Relaxed structures: amorphous Ge15As10Te46Se29

A learned potential made each cell by melting and quenching, and DFT then relaxed it at 0 K.

A cell of the glass, with its volume free (10 As, 15 Ge, 29 Se and 46 Te atoms), relaxed in r2SCAN+rVV10:
100
Lattice="14.8949 0 0 0 14.8949 0 0 0 14.8949" pbc="T T T"
Te 3.553 8.323 0.063
Te 10.03 7.924 0.196
Se 14.362 8.198 0.273
Se 5.047 1.985 0.569
Te 13.767 2.469 0.763
As 5.36 13.297 0.868
Ge 12.431 11.06 1.196
Se 8.597 0.462 1.343
Ge 7.256 2.428 1.366
Te 12.493 14.713 1.37
Se 5.93 6.269 1.662
Te 0.014 11.871 1.653
Se 4.067 11.492 1.849
Se 2.116 0.091 1.983
As 4.484 0.311 2.303
Te 11.678 8.786 2.285
Se 10.973 12.57 2.254
Ge 2.145 5.76 2.456
Ge 10.582 1.075 2.559
Se 11.021 3.405 2.893
Te 14.547 5.228 3.126
Ge 7.21 7.396 3.307
Se 7.545 9.714 3.288
Ge 5.524 4.72 3.441
Te 2.851 8.11 3.387
Se 3.315 3.996 3.649
Se 9.388 6.458 3.604
Ge 5.644 11.168 3.599
Se 7.076 2.959 3.684
Se 14.389 9.391 3.965
Te 7.199 13.226 3.965
Ge 1.409 0.036 4.293
Se 14.129 1.009 4.317
Se 10.419 0.462 4.893
Ge 14.571 7.163 4.867
Te 10.688 10.896 5.133
Se 1 12.68 5.096
Ge 10.736 2.796 5.204
Se 6.153 6.313 5.292
Se 4.327 10.753 5.524
Ge 8.623 5.885 5.781
Ge 12.853 9.623 5.793
Te 2.061 7.162 5.893
As 13.708 12.91 6.029
Te 2.994 0.928 6.152
As 5.905 13.613 6.254
Se 12.717 7.296 6.365
Ge 14.246 1.89 6.529
Se 8.927 3.666 6.559
Se 12.465 3.48 6.705
Te 1.546 3.169 6.963
Se 7.684 0.083 7.108
As 6.213 11.264 7.055
Se 9.138 7.532 7.361
Se 13.999 10.965 7.432
Te 9.597 10.865 7.681
Te 13.624 14.816 8.243
Te 2.708 11.603 8.256
Te 10.211 13.394 8.61
Te 3.391 8.591 8.682
Te 3.444 5.562 8.796
Te 0.226 5.835 9.002
Se 4.751 14.338 9.212
As 5.087 11.903 9.263
Te 6.259 2.768 9.401
Te 8.767 5.878 9.421
As 7.009 0.23 9.502
Te 1.014 0.147 9.997
Te 12.416 6.42 9.965
Te 10.468 1.227 10.281
Te 12.156 9.978 10.27
As 12.42 3.795 10.537
Te 6.636 7.441 10.49
Te 1.223 12.346 10.51
Te 12.189 12.693 10.52
Te 0.128 3.725 11.003
Te 3.919 9.064 11.34
Se 9.843 9.568 11.269
Te 7.999 3.465 11.435
Te 3.897 5.188 11.519
Te 1.024 8.221 11.593
Te 3.752 2.4 11.764
As 8.386 13.043 12.107
Se 11.449 3.888 12.749
Te 13.178 7.612 12.718
Te 10.09 0.115 12.753
Te 6.643 14.859 12.854
Te 7.308 7.111 13.104
Te 14.478 1.442 13.184
As 6.506 4.57 13.355
Te 4.287 13.447 13.374
Ge 10.139 10.078 13.601
Se 12.244 11.154 13.731
Te 2.146 2.194 14.034
Ge 1.243 9.15 13.988
Te 1.102 11.795 14.052
Te 13.134 5.151 14.2
Te 8.197 11.629 14.294
Te 2.644 5.705 14.75
Se 8.36 4.027 14.886

A cell of the glass, with its volume free (10 As, 15 Ge, 29 Se and 46 Te atoms), relaxed in r2SCAN+rVV10:
100
Lattice="14.866 0 0 0 14.866 0 0 0 14.866" pbc="T T T"
Se 13.746 13.956 0.074
As 2.346 1.942 0.23
Te 3.134 4.597 0.237
Te 5.892 4.138 0.303
Se 12.993 10.05 0.321
Te 10.641 3.507 0.491
Ge 6.176 14.261 0.502
As 11.006 11.372 0.598
Ge 2.163 9.018 0.689
Ge 14.516 11.83 0.728
Ge 14.067 6.419 1.212
Se 7.975 12.808 1.196
Te 9.667 5.802 1.841
Te 6.182 8.316 1.768
Te 8.609 2.082 1.962
Te 5.434 0.903 2.501
Te 1.434 1.496 2.623
Se 13.003 7.91 2.702
Se 0.161 4.92 2.8
Te 3.154 14.225 2.936
Se 0.269 12.223 2.996
Te 10.037 10.901 3.133
Te 2.427 9.251 3.275
Te 11.152 14.1 3.271
Te 4.275 7.205 3.405
Te 12.294 1.77 3.635
As 9.035 4 3.721
Te 5.827 11.621 3.875
Te 8.58 7.932 4.184
Se 6.698 4.485 4.279
Ge 13.697 6.269 4.278
Ge 13.123 12.673 4.274
Te 12.047 10.406 4.941
Te 7.789 13.378 4.944
Se 3.201 4.426 5.305
Se 12.058 4.953 5.349
Te 4.65 2.343 5.73
Ge 7.524 6.196 5.751
Se 14.857 7.603 5.844
As 4.251 12.54 5.782
Te 8.771 1.529 6.003
Te 13.154 1.506 6.243
As 6.247 9.326 6.192
As 10.964 6.794 6.5
Te 14.238 13.457 6.487
Se 5.877 14.208 6.466
Te 2.615 0.78 6.813
Te 8.74 9.806 7.044
Te 0.596 10.89 6.992
Se 5.786 7.058 7.138
Se 9.174 5.414 7.32
Ge 2.552 5.066 7.535
Ge 10.87 1.444 7.588
Se 0.304 4.234 7.614
Te 4.697 10.725 7.766
Ge 14.34 6.461 7.885
As 2.631 7.558 7.947
Te 7.306 2.22 8.351
Se 12.137 6.8 8.663
Se 10.454 14.234 8.701
Ge 3.119 1.663 9.198
Se 10.909 3.234 9.199
Se 3.931 3.93 9.179
Te 8.362 11.276 9.338
Te 1.291 12.033 9.391
Te 13.987 0.461 9.494
Se 0.799 7.579 9.488
Te 4.485 8.287 9.887
Te 8.428 0.256 10.047
Te 11.929 11.004 10.233
Ge 12.586 2.355 10.64
Ge 1.239 1.295 10.704
Te 4.586 0.103 10.754
Se 13.797 4.356 11.121
Te 6.451 5.732 11.221
Te 7.57 9.423 11.188
Te 14.507 10.695 11.223
Te 7.41 3.1 11.415
Te 10.065 6.432 11.642
Te 2.941 9.441 11.744
Se 2.33 14.437 11.969
Ge 0.742 3.221 12.145
Te 3.014 4.545 12.263
Se 9.477 13.257 12.534
As 13.278 13.935 12.529
As 11.551 12.089 12.606
Te 5.877 11.376 12.697
Te 11.67 1.173 12.777
Te 12.096 7.428 13.058
As 5.619 2.254 13.214
Te 7.898 6.348 13.483
Se 7.393 0.733 13.79
Ge 8.14 11.765 13.904
Se 0.142 2.485 14.328
Se 12.845 5.242 14.372
Se 9.477 9.836 14.364
Se 0.659 7.437 14.503
Te 4.376 8.112 14.455
Se 1.677 11.156 14.552
Se 4.478 12.924 14.576

A cell of the glass, with its volume free (10 As, 15 Ge, 29 Se and 46 Te atoms), relaxed in r2SCAN+rVV10:
100
Lattice="15.02 0 0 0 15.02 0 0 0 15.02" pbc="T T T"
Te 1.095 9.707 0.089
As 4.136 5.883 0.211
Te 3.912 9.489 0.332
Ge 10.288 3.139 0.53
As 3.168 14.117 0.879
Se 4.792 3.66 1.04
Te 8.285 7.909 1.215
Te 5.526 13.04 1.384
Se 10.084 1.001 1.563
Ge 8.658 5.396 1.878
Se 10.964 4.772 2.148
Te 1.036 4.875 2.135
Se 2.024 12.345 2.08
Se 4.571 6.926 2.365
As 4.102 11.073 2.46
Ge 5.29 4.746 3.064
Se 13.162 2.219 3.25
Te 8.688 12.808 3.191
Te 12.965 13.331 3.247
Te 1.727 0.784 3.344
Te 7.071 8.982 3.419
Se 14.161 5.938 3.509
Se 7.548 4.668 3.85
Te 11.411 9.396 3.767
Ge 1.993 3.35 4.077
Ge 14.278 0.383 4.265
Ge 9.09 10.461 4.303
Te 10.947 6.849 4.709
Te 14.52 9.352 4.718
Ge 13.751 3.951 4.762
Se 4.252 3.6 4.877
Te 2.331 9.438 4.975
Te 3.972 14.601 5.122
Te 8.402 14.604 5.289
Te 2.827 6.786 5.405
Se 12.103 12.638 5.541
As 6.418 11.178 5.94
Se 0.705 3.671 6.06
Se 11.794 3.926 6.069
Se 1.066 12.568 6.05
Ge 14.005 11.413 6.22
Se 13.846 0.628 6.597
Se 8.622 10.62 6.656
Te 6.237 13.716 6.852
Te 7.983 2.603 7.037
Se 2.88 0.596 7.2
Ge 0.75 14.488 7.399
Te 11.233 7.65 7.468
Te 4.986 9.584 7.478
As 2.828 7.079 8.032
Te 5.462 3.366 8.152
Te 12.579 5.313 8.229
Te 10.061 1.414 8.432
Se 13.476 10.897 8.469
Te 0.312 7.559 8.705
Te 8.347 6.109 8.829
As 0.72 10.178 8.802
Se 2.932 4.849 8.851
Te 0.345 3.229 9.356
Te 6.621 9.113 9.644
Se 4.124 12.441 9.612
Se 0.409 14.316 9.744
Te 13.544 1.105 9.893
Te 11.074 3.452 9.903
Ge 6.471 4.77 10.11
Te 12.074 7.424 10.476
Te 9.421 11.066 10.6
Te 7.333 14.609 10.581
Se 3.875 1.827 10.917
Ge 4.89 10.599 10.916
Te 9.538 6.665 11.292
Te 2.887 8.946 11.338
Te 4.481 5.882 11.447
Te 0.798 10.76 11.366
Te 11.712 12.488 11.359
As 5.013 13.662 11.541
Se 7.679 3.402 11.633
Ge 6.165 1.584 11.679
Te 14.691 4.614 11.809
Se 10.496 1.226 12.698
Se 5.695 11.74 12.819
As 0.181 2.262 12.911
Te 8.962 9.577 12.875
Ge 3.354 1.15 13.161
Te 2.214 13.815 13.421
Te 13.193 9.485 13.471
As 11.707 3.114 13.55
Te 6.082 6.75 13.618
Te 0.976 7.385 13.571
Ge 11.741 11.614 13.804
Se 5.603 0.993 13.959
Se 8.751 13.397 13.994
Se 2.057 2.745 14.382
Ge 10.573 14.82 14.597
Se 13.61 2.233 14.738
Te 14.006 5.815 14.758
As 9.513 11.309 14.841
Te 12.953 13.717 14.763
Se 8.231 4.148 14.912
Te 11.768 7.537 14.912

A cell of the glass, with its volume free (10 As, 15 Ge, 29 Se and 46 Te atoms), relaxed in r2SCAN+rVV10:
100
Lattice="14.9141 0 0 0 14.9141 0 0 0 14.9141" pbc="T T T"
Se 14.006 9.339 0.084
As 11.487 0.841 0.26
Ge 1.569 4.097 0.381
Ge 14.224 6.963 0.388
Ge 7.235 7.723 0.428
Te 14.636 2.276 0.729
Ge 1.271 10.021 0.662
Te 12.318 12.874 0.692
Te 1.534 12.616 1.003
Ge 4.047 8.972 1.256
Te 9.137 3.635 1.446
Se 5.266 6.948 1.506
Se 9.167 8.27 1.681
Te 5.393 11.18 1.67
As 4.51 3.088 1.974
Te 12.015 5.174 2.439
Se 2.576 4.449 2.51
Te 3.674 0.668 2.629
Se 2.085 8.869 2.61
Te 10.653 1.577 2.678
Se 14.362 6.399 2.688
Te 7.022 14.113 2.846
Te 9.416 12.703 2.978
Ge 14.696 2.004 3.333
Se 13.352 14.904 3.401
Te 7.815 5.031 3.465
Te 8.611 10.026 3.514
Te 11.865 10.433 4.018
Se 14.34 11.206 3.964
Te 4.091 11.686 4.071
Te 5.804 3.335 4.229
Ge 1.896 1.311 4.434
Te 13.696 3.935 4.921
Ge 14.351 13.385 4.978
As 6.216 12.914 5.05
Se 5.397 7.842 5.248
Se 1.627 14.118 5.571
As 7.802 7.969 5.665
Se 12.175 2.107 5.966
Te 2.285 5.498 5.983
Te 9.415 14.876 6.033
Te 4.988 14.897 6.255
Te 13.852 7.873 6.411
Te 8.298 2.396 6.526
Te 2.506 2.81 6.538
As 4.878 5.873 6.538
Te 10.984 9.513 6.623
Se 10.585 5.79 6.778
Te 8.289 10.293 6.909
Se 13.019 13.131 6.97
Te 1.185 9.481 7.118
Ge 10.582 3.45 7.194
Te 8.195 6.228 7.64
Se 3.428 11.158 7.949
Te 14.136 5.87 8.303
Se 4.62 7.275 8.511
Se 14.807 13.14 8.526
Te 5.203 13.488 8.614
Se 14.543 1.662 8.676
Te 9.498 13.839 8.666
As 12.206 0.907 8.812
Ge 0.029 10.813 9.052
Te 5.569 3.467 9.343
Se 11.06 2.964 9.479
Te 7.315 0.27 9.562
Se 12.735 10.227 9.735
Ge 4.198 5.585 10.093
Se 1.939 4.931 10.334
Te 12.362 6.338 10.324
Te 3.634 10.28 10.317
Te 3.456 1.179 10.49
Te 7.923 4.177 10.669
Ge 14.601 0.86 10.895
Te 8.786 8.241 10.862
Se 12.421 14.902 11.118
Se 0.611 8.23 11.182
As 1.178 10.592 11.231
Te 1.655 14.101 11.33
Te 7.624 12.219 11.435
As 13.177 8.568 11.471
Ge 2.185 3.067 11.815
Ge 7.319 6.396 11.961
Se 14.78 2.774 12.301
Te 4.79 6.641 12.334
Te 5.102 12.683 12.434
Te 9.116 1.124 12.466
Ge 8.35 10.06 12.719
Te 6.49 1.919 13.243
As 10.813 12.693 13.444
Te 10.807 3.107 13.566
Se 3.327 3.217 13.898
Se 6.396 9.439 13.919
Se 1.105 6.049 14.035
Te 14.631 13.308 14.022
Se 8.199 5.905 14.128
Se 2.948 9.266 14.051
Se 10.011 10.614 14.349
Te 5.76 14.507 14.467
As 9.431 14.459 14.579
Te 11.84 6.238 14.658

A cell of the glass, with its volume free (10 As, 15 Ge, 29 Se and 46 Te atoms), relaxed in r2SCAN+rVV10:
100
Lattice="14.8849 0 0 0 14.8849 0 0 0 14.8849" pbc="T T T"
Te 9.552 12.389 -0.001
Te 0.351 0.064 0.313
Se 8.255 5.172 0.396
As 2.062 3.733 0.459
Se 8.306 8.953 0.459
Te 3.018 10.423 0.567
As 10.398 6.264 0.736
Te 14.597 7.141 0.756
Ge 13.823 11.615 0.821
Te 5.353 14.362 0.892
Se 4.506 3.536 1.238
Se 11.94 10.154 1.263
Te 11.924 4.244 1.546
Se 13.135 13.794 1.47
Se 8.419 1.516 1.672
As 1.636 1.726 1.977
Te 1.942 5.978 2.053
Te 1.062 11.191 2.324
Se 6.054 11.561 2.805
As 6.484 0.748 2.919
Te 6.277 6.874 2.96
Ge 12.148 9.465 3.543
Se 11.697 1.026 3.588
Ge 9.658 2.283 3.561
Te 14.11 7.668 3.696
Te 4.122 8.406 3.728
Te 14.841 2.597 3.778
Te 9.57 8.764 3.773
Te 10.234 4.739 3.946
Se 9.489 12.754 3.872
Ge 7.177 13.399 3.864
Te 5.95 4.541 4.361
Se 3.504 14.706 4.441
Te 2.244 3.977 4.529
Se 12.746 11.514 4.6
As 5.627 10.304 4.83
Ge 10.382 14.599 5.083
As 3.391 11.228 5.378
Se 8.583 1.267 5.471
Ge 3.123 1.806 5.77
Te 13.122 4.799 5.964
Se 0.011 8.673 6.215
Te 8.923 9.03 6.398
Te 6.682 13.178 6.399
As 4.053 13.403 6.41
Se 6.77 5.521 6.612
Ge 13.807 10.705 6.571
Se 5.364 1.966 6.665
Te 10.982 7.109 6.802
Se 0.442 12.555 6.876
Se 11.477 14.107 7.115
Te 12.276 2.552 7.276
As 10.408 11.841 7.301
Te 1.244 1.198 7.487
Te 9.664 3.368 7.701
Te 3.473 9.899 7.664
Ge 5.446 4.024 7.879
Se 3.285 4.916 8.094
Te 14.812 5.914 8.085
Se 12.221 10.664 8.368
Ge 1.714 11.579 8.624
Te 10.322 5.706 9.05
Ge 2.223 2.993 9.074
Te 6.804 10.872 9.124
Te 9.407 11.726 9.783
Se 6.737 3.968 9.865
Se 2.752 13.222 9.946
Se 3.782 1.595 10.198
Se 0.323 10.465 10.222
Te 13.385 13.622 10.174
Te 0.209 4.216 10.261
As 0.997 8.147 10.256
Te 13.356 7.41 10.526
Te 5.563 7.947 10.533
Te 12.062 2.987 10.938
Ge 5.029 3.239 11.343
Te 9.623 0.111 11.386
Te 0.374 0.387 11.386
Ge 3.251 11.152 11.353
Te 5.879 12.222 11.359
Te 8.054 7.136 11.653
Se 3.308 4.637 12.165
Ge 4.117 6.872 12.358
Te 11.917 13.028 12.432
Te 9.81 2.672 12.511
Te 1.883 8.173 12.739
Se 6.385 2.233 13.007
Te 10.91 6.24 13.036
Te 12.528 8.575 13.02
Te 13.447 1.715 13.075
Se 14.01 11.366 13.345
As 8.658 10.3 13.388
Se 6.291 10.712 13.395
Se 2.579 1.445 13.639
Te 2.778 12.526 13.638
Te 8.002 14.246 13.615
Ge 7.345 7.082 14.151
Te 14.146 4.61 14.326
Ge 4.675 1.724 14.636
Se 5.015 7.076 14.56

A cell of the glass, with its volume free (10 As, 15 Ge, 29 Se and 46 Te atoms), relaxed in r2SCAN+rVV10:
100
Lattice="15.0212 0 0 0 15.0212 0 0 0 15.0212" pbc="T T T"
Ge 12.952 10.134 0.027
Te 11.561 3.265 0.235
Se 14.714 11.76 0.287
Te 8.781 8.146 0.407
Ge 12.134 14.622 0.84
As 13.725 4.97 0.988
Se 2.918 6.183 1.092
Te 0.441 3.166 1.683
Te 9.278 4.163 1.673
Te 5.11 9.597 1.797
Se 12.16 1.634 2.088
As 11.291 7.197 2.137
Te 8.349 0.455 2.226
Se 2.407 11.402 2.241
Te 11.819 9.782 2.348
Ge 7.149 8.18 2.469
Te 4.867 14.686 2.621
Te 4.239 2.337 2.709
As 14.821 12.078 2.739
Se 6.438 5.959 2.976
Te 12.223 13.244 2.995
Se 0.576 14.348 3.082
Te 8.62 12.858 3.159
Te 13.267 5.796 3.352
Ge 2.731 13.396 3.398
Te 6.2 11.735 3.998
Te 3.758 9 4.285
Te 10.151 7.061 4.499
Te 8.445 9.259 4.479
Se 3.165 5.114 4.639
Ge 4.971 6.702 4.702
Te 7.5 1.064 5.036
Te 5.423 2.957 5.246
Te 9.623 2.782 5.506
Se 2.896 12.462 5.662
Te 11.736 11.182 6.019
Te 0.235 2.86 6.099
Te 14.134 9.876 6.238
As 1.983 5.672 6.711
Te 5.787 12.682 6.668
Se 6.117 6.391 6.8
Te 13.558 7.22 6.784
Te 14.427 14.282 7.109
Te 2.749 8.183 7.268
Se 8.353 12.445 7.297
Se 3.374 0.694 7.432
Ge 1.919 13.836 7.365
Te 13.083 3.85 7.666
As 5.407 8.5 7.755
Te 9.253 6.233 7.949
Ge 1.945 2.5 8.037
Te 9.055 2.757 8.235
Se 3.305 4.441 8.307
Te 9.263 8.974 8.314
Te 10.62 0.452 8.703
Te 11.509 12.2 8.651
As 14.151 12.23 8.737
Se 2.264 11.975 8.881
Ge 8.494 13.946 9.108
Se 6.413 0.081 9.151
Ge 13.139 7.173 9.376
Te 11.138 5.565 9.875
Ge 14.27 3.638 10.005
Se 5.709 7.991 10.042
Se 0.889 1.955 10.088
Se 13.125 9.339 10.317
Se 5.648 12.068 10.553
Te 0.042 6.022 10.687
Te 7.076 5.367 10.816
Se 4.436 2.443 10.9
Se 14.257 13.271 10.932
Te 8.838 9.095 11.01
Ge 1.502 12.558 11.076
Ge 6.499 1.322 11.198
As 3.338 9.333 11.185
Te 9.127 12.772 11.35
Se 12.599 2.836 11.522
Te 8.485 2.988 11.616
Ge 11.326 9.168 11.883
Se 2.714 14.437 11.898
Te 10.483 0.101 11.973
Se 3.064 5.591 12.009
Ge 5.102 4.365 12.143
As 5.471 10.271 12.178
Se 1.512 10.561 12.35
Ge 4.806 13.379 12.35
As 3.939 7.641 12.914
Se 6.307 0.005 13.175
Se 11.583 7.251 13.271
Se 11.563 11.066 13.316
Te 14.172 2.319 13.569
Te 13.969 7.92 14.034
Se 4.683 11.713 14
Te 14.187 14.602 14.208
Se 5.503 3.756 14.431
Te 8.323 5.565 14.531
Te 3.329 2.442 14.569
Te 9.793 14.409 14.713
As 1.711 4.54 14.815
Te 2.175 8.213 14.775
